Relaxed structures: Pm-3m KMgF3(100) on P4/nmm LaCuOS(102)

3 cells of KMgF3(100) on 1 of LaCuOS(102), with [010] along [010]; the film is strained by +0.4% and −2.1% in the plane and +0.7% along its normal. The learned potential PET-MAD placed the film on the substrate, for up to three pairs of terminations. DFT then relaxed up to 6 Å on each side of the interface, with the rest of the substrate held and the rest of the film rigid, and the same atoms of each slab alone.

The interface (14 Cu, 45 F, 15 K, 14 La, 15 Mg, 14 O and 14 S atoms), relaxed in r2SCAN+rVV10:
131
Lattice="3.9645 0 0 0 11.5979 0 0 0 53.76" pbc="T T F"
O 0 1.165 7.425
Cu 0.004 7.125 8.005
S 0.002 9.42 8.024
La 3.963 3.402 8.108
La 1.979 0.236 8.21
S 1.986 5.981 8.283
O 1.982 2.492 8.891
Cu 1.983 8.502 9.008
O 0 3.828 10.353
Cu 0.002 9.699 10.371
S 0.006 0.429 10.872
La 3.962 6.136 10.949
La 1.981 2.91 11.249
S 1.986 8.666 11.345
O 1.982 5.188 11.798
Cu 1.984 11.006 11.773
Cu 0 0.756 13.241
O 0 6.555 13.241
S 0 3.095 13.766
La 0 8.835 13.822
La 1.982 5.631 14.107
S 1.982 11.371 14.162
Cu 1.982 2.112 14.688
O 1.982 7.911 14.688
Cu 0 3.467 16.134
O 0 9.266 16.134
S 0 5.806 16.66
La 0 11.545 16.716
La 1.982 8.342 17
S 1.982 2.483 17.056
Cu 1.982 4.822 17.581
O 1.982 10.621 17.581
O 0 0.378 19.028
Cu 0 6.177 19.028
La 0 2.657 19.609
S 0 8.516 19.553
S 1.982 5.194 19.949
La 1.982 11.052 19.893
O 1.982 1.733 20.474
Cu 1.982 7.532 20.474
O 0.001 3.113 21.907
Cu 0.001 8.865 21.958
S 0.004 11.22 22.411
La 0.003 5.405 22.464
La 1.983 2.163 22.765
S 1.984 7.871 22.882
O 1.985 4.476 23.326
Cu 1.987 10.188 23.322
O 0.005 5.838 24.85
Cu 0.006 11.454 24.775
S 0.002 2.306 25.395
La 1.986 4.862 25.589
La 0.009 8.058 25.633
S 1.99 10.5 25.701
Cu 1.984 1.24 25.819
O 1.992 7.114 26.37
F 2.005 4.843 28.151
F 2.004 1.068 28.316
F 0.018 6.867 28.33
Mg 2 6.896 28.378
F 0.021 10.704 28.443
Mg 2.003 10.72 28.392
Mg 2.009 2.935 28.581
F 0.026 3.033 28.587
F 2.004 8.807 28.577
K 0.025 1.01 30.41
K 0.024 4.938 30.434
F 2.004 6.743 30.376
K 0.022 8.814 30.381
F 2.005 10.797 30.424
F 2.008 3.01 30.485
F 2.007 1.058 32.441
F 0.026 2.994 32.435
F 2.007 4.923 32.44
F 0.025 6.857 32.398
Mg 2.007 6.853 32.403
F 2.007 8.783 32.377
F 0.025 10.714 32.427
Mg 2.007 10.722 32.413
Mg 2.008 2.988 32.454
K 0.026 1.056 34.417
F 2.009 2.989 34.417
K 0.026 4.922 34.417
F 2.009 6.855 34.417
K 0.026 8.788 34.417
F 2.009 10.721 34.417
F 2.009 1.056 36.406
F 0.026 2.989 36.406
Mg 2.009 2.989 36.406
F 2.009 4.922 36.406
F 0.026 6.855 36.406
Mg 2.009 6.855 36.406
F 2.009 8.788 36.406
F 0.026 10.721 36.406
Mg 2.009 10.721 36.406
K 0.026 1.056 38.395
F 2.009 2.989 38.395
K 0.026 4.922 38.395
F 2.009 6.855 38.395
K 0.026 8.788 38.395
F 2.009 10.721 38.395
F 2.009 1.056 40.385
F 0.026 2.989 40.385
Mg 2.009 2.989 40.385
F 2.009 4.922 40.385
F 0.026 6.855 40.385
Mg 2.009 6.855 40.385
F 2.009 8.788 40.385
F 0.026 10.721 40.385
Mg 2.009 10.721 40.385
K 0.022 1.052 42.372
F 2.007 2.988 42.381
K 0.022 4.918 42.372
F 2.007 6.854 42.381
K 0.022 8.784 42.372
F 2.007 10.72 42.381
F 2.007 1.056 44.367
F 0.024 2.99 44.369
Mg 2.006 2.989 44.382
F 2.007 4.922 44.367
F 0.024 6.856 44.369
Mg 2.006 6.855 44.382
F 2.007 8.788 44.367
F 0.024 10.722 44.369
Mg 2.006 10.721 44.382
K 0.026 1.056 46.312
K 0.026 4.922 46.312
K 0.026 8.788 46.312
F 2.006 2.99 46.372
F 2.006 6.856 46.372
F 2.006 10.722 46.372

The strained slab of Pm-3m KMgF3(100) alone (45 F, 15 K and 15 Mg atoms), relaxed in r2SCAN+rVV10:
75
Lattice="3.9645 0 0 0 11.5979 0 0 0 32" pbc="T T F"
F 2.008 1.066 6.983
F 2.008 4.932 6.985
F 2.007 8.799 6.981
F 0.03 2.998 7.059
Mg 2.012 2.999 7.139
F 0.028 6.864 7.058
Mg 2.011 6.865 7.137
F 0.029 10.73 7.056
Mg 2.011 10.731 7.137
K 0.032 1.064 9.03
K 0.037 4.931 9.028
K 0.031 8.796 9.029
F 2.014 2.998 9.085
F 2.012 6.864 9.084
F 2.012 10.729 9.084
F 2.012 1.065 11.066
F 0.033 2.997 11.067
Mg 2.016 2.998 11.076
F 2.013 4.931 11.065
F 0.032 6.863 11.066
Mg 2.015 6.864 11.075
F 2.013 8.796 11.067
F 0.032 10.73 11.066
Mg 2.014 10.73 11.075
K 0.034 1.064 13.064
F 2.017 2.997 13.064
K 0.034 4.93 13.064
F 2.017 6.863 13.064
K 0.034 8.796 13.064
F 2.017 10.729 13.064
F 2.017 1.064 15.053
F 0.034 2.997 15.053
Mg 2.017 2.997 15.053
F 2.017 4.93 15.053
F 0.034 6.863 15.053
Mg 2.017 6.863 15.053
F 2.017 8.796 15.053
F 0.034 10.729 15.053
Mg 2.017 10.729 15.053
K 0.034 1.064 17.043
F 2.017 2.997 17.043
K 0.034 4.93 17.043
F 2.017 6.863 17.043
K 0.034 8.796 17.043
F 2.017 10.729 17.043
F 2.017 1.064 19.032
F 0.034 2.997 19.032
Mg 2.017 2.997 19.032
F 2.017 4.93 19.032
F 0.034 6.863 19.032
Mg 2.017 6.863 19.032
F 2.017 8.796 19.032
F 0.034 10.729 19.032
Mg 2.017 10.729 19.032
K 0.03 1.06 21.019
F 2.015 2.996 21.028
K 0.03 4.925 21.019
F 2.015 6.862 21.028
K 0.03 8.791 21.019
F 2.015 10.728 21.028
F 2.015 1.064 23.015
F 0.032 2.998 23.017
Mg 2.014 2.997 23.029
F 2.015 4.93 23.015
F 0.032 6.864 23.017
Mg 2.014 6.863 23.029
F 2.015 8.796 23.015
F 0.032 10.73 23.017
Mg 2.014 10.729 23.029
K 0.034 1.064 24.959
F 2.014 2.998 25.02
K 0.034 4.93 24.959
F 2.014 6.864 25.02
K 0.034 8.796 24.959
F 2.014 10.73 25.02

The interface (14 Cu, 45 F, 15 K, 14 La, 15 Mg, 14 O and 14 S atoms), relaxed in r2SCAN+rVV10:
131
Lattice="3.9645 0 0 0 11.5979 0 0 0 53.76" pbc="T T F"
O 0 1.165 7.364
Cu 0.004 7.125 7.944
La 3.963 3.402 8.047
S 0.002 9.42 7.963
La 1.979 0.236 8.149
S 1.986 5.981 8.223
O 1.982 2.492 8.83
Cu 1.983 8.502 8.947
O 0 3.828 10.292
Cu 0.002 9.699 10.31
S 0.006 0.429 10.811
La 3.962 6.136 10.888
La 1.981 2.91 11.189
S 1.986 8.666 11.284
O 1.982 5.188 11.737
Cu 1.984 11.006 11.713
Cu 0 0.756 13.18
O 0 6.555 13.18
S 0 3.095 13.706
La 0 8.835 13.762
La 1.982 5.631 14.046
S 1.982 11.371 14.102
Cu 1.982 2.112 14.627
O 1.982 7.911 14.627
Cu 0 3.467 16.074
O 0 9.266 16.074
S 0 5.806 16.599
La 0 11.545 16.655
La 1.982 8.342 16.939
S 1.982 2.483 16.995
Cu 1.982 4.822 17.52
O 1.982 10.621 17.52
O 0 0.378 18.967
Cu 0 6.177 18.967
La 0 2.657 19.548
S 0 8.516 19.492
La 1.982 11.052 19.833
S 1.982 5.194 19.889
O 1.982 1.733 20.414
Cu 1.982 7.532 20.414
O 3.962 3.103 21.867
Cu 3.96 8.857 21.878
S 0.002 11.213 22.305
La 3.963 5.376 22.463
La 1.98 2.154 22.707
S 1.981 7.837 22.799
Cu 1.977 10.147 23.23
O 1.98 4.443 23.349
Cu 3.917 11.398 24.637
O 0.025 5.777 24.839
S 3.859 2.275 25.395
La 0.114 8.055 25.506
La 1.961 4.856 25.626
S 1.971 10.47 25.562
Cu 1.852 1.154 25.674
O 2.072 7.123 26.239
F 0.938 4.643 28.245
F 0.613 8.539 28.381
F 0.891 0.788 28.505
K 2.902 2.565 28.493
K 2.821 10.54 28.488
K 2.769 6.655 28.644
Mg 0.855 4.641 30.347
F 2.837 4.635 30.345
Mg 0.855 0.785 30.448
F 0.855 2.73 30.419
F 0.812 6.58 30.4
Mg 0.77 8.538 30.391
F 2.752 8.53 30.446
F 2.836 0.795 30.498
F 0.818 10.452 30.468
F 0.839 0.8 32.429
K 2.821 2.728 32.415
F 0.838 4.661 32.38
K 2.801 6.582 32.417
F 0.797 8.496 32.404
K 2.802 10.445 32.424
Mg 0.824 0.785 34.401
F 2.806 0.785 34.401
F 0.824 2.718 34.401
Mg 0.824 4.651 34.401
F 2.806 4.651 34.401
F 0.824 6.584 34.401
Mg 0.824 8.517 34.401
F 2.806 8.517 34.401
F 0.824 10.45 34.401
F 0.824 0.785 36.391
K 2.806 2.718 36.391
F 0.824 4.651 36.391
K 2.806 6.584 36.391
F 0.824 8.517 36.391
K 2.806 10.45 36.391
Mg 0.824 0.785 38.38
F 2.806 0.785 38.38
F 0.824 2.718 38.38
Mg 0.824 4.651 38.38
F 2.806 4.651 38.38
F 0.824 6.584 38.38
Mg 0.824 8.517 38.38
F 2.806 8.517 38.38
F 0.824 10.45 38.38
F 0.824 0.785 40.369
K 2.806 2.718 40.369
F 0.824 4.651 40.369
K 2.806 6.584 40.369
F 0.824 8.517 40.369
K 2.806 10.45 40.369
Mg 0.825 0.786 42.359
F 2.805 0.785 42.366
F 0.821 2.719 42.367
Mg 0.825 4.652 42.359
F 2.805 4.651 42.366
F 0.821 6.585 42.367
Mg 0.825 8.518 42.359
F 2.805 8.517 42.366
F 0.821 10.451 42.367
F 0.823 0.785 44.349
F 0.823 4.651 44.349
F 0.823 8.517 44.349
K 2.804 2.717 44.399
K 2.804 6.583 44.399
K 2.804 10.449 44.399
Mg 0.822 0.786 46.295
Mg 0.822 4.652 46.295
Mg 0.822 8.518 46.295
F 2.804 0.785 46.367
F 2.804 4.651 46.367
F 2.804 8.517 46.367
F 0.817 2.719 46.452
F 0.817 6.585 46.452
F 0.817 10.451 46.452

The strained slab of Pm-3m KMgF3(100) alone (45 F, 15 K and 15 Mg atoms), relaxed in r2SCAN+rVV10:
75
Lattice="3.9645 0 0 0 11.5979 0 0 0 32" pbc="T T F"
F 0.816 0.77 6.982
K 2.798 2.703 7.046
F 0.816 4.635 6.981
K 2.8 6.568 7.047
F 0.815 8.502 6.982
K 2.798 10.436 7.049
Mg 0.816 0.77 8.964
F 2.798 0.77 8.984
F 0.816 2.703 8.988
Mg 0.816 4.636 8.964
F 2.798 4.636 8.984
F 0.816 6.569 8.987
Mg 0.816 8.502 8.964
F 2.798 8.501 8.984
F 0.816 10.435 8.988
F 0.817 0.77 10.972
K 2.8 2.704 10.982
F 0.817 4.636 10.972
K 2.801 6.569 10.981
F 0.816 8.502 10.972
K 2.8 10.434 10.981
Mg 0.817 0.771 12.969
F 2.8 0.771 12.969
F 0.817 2.704 12.969
Mg 0.817 4.637 12.969
F 2.8 4.637 12.969
F 0.817 6.57 12.969
Mg 0.817 8.503 12.969
F 2.8 8.503 12.969
F 0.817 10.436 12.969
F 0.817 0.771 14.958
K 2.8 2.704 14.958
F 0.817 4.637 14.958
K 2.8 6.57 14.958
F 0.817 8.503 14.958
K 2.8 10.436 14.958
Mg 0.817 0.771 16.947
F 2.8 0.771 16.947
F 0.817 2.704 16.947
Mg 0.817 4.637 16.947
F 2.8 4.637 16.947
F 0.817 6.57 16.947
Mg 0.817 8.503 16.947
F 2.8 8.503 16.947
F 0.817 10.436 16.947
F 0.817 0.771 18.936
K 2.8 2.704 18.936
F 0.817 4.637 18.936
K 2.8 6.57 18.936
F 0.817 8.503 18.936
K 2.8 10.436 18.936
Mg 0.818 0.772 20.926
F 2.798 0.771 20.933
F 0.814 2.705 20.934
Mg 0.818 4.638 20.926
F 2.798 4.637 20.933
F 0.814 6.571 20.934
Mg 0.818 8.504 20.926
F 2.798 8.503 20.933
F 0.814 10.437 20.934
F 0.817 0.771 22.916
F 0.817 4.637 22.916
F 0.817 8.503 22.916
K 2.797 2.703 22.966
K 2.797 6.569 22.966
K 2.797 10.435 22.966
Mg 0.815 0.772 24.862
F 2.797 0.771 24.934
Mg 0.815 4.638 24.862
F 2.797 4.637 24.934
Mg 0.815 8.504 24.862
F 2.797 8.503 24.934
F 0.81 2.705 25.019
F 0.81 6.571 25.019
F 0.81 10.437 25.019
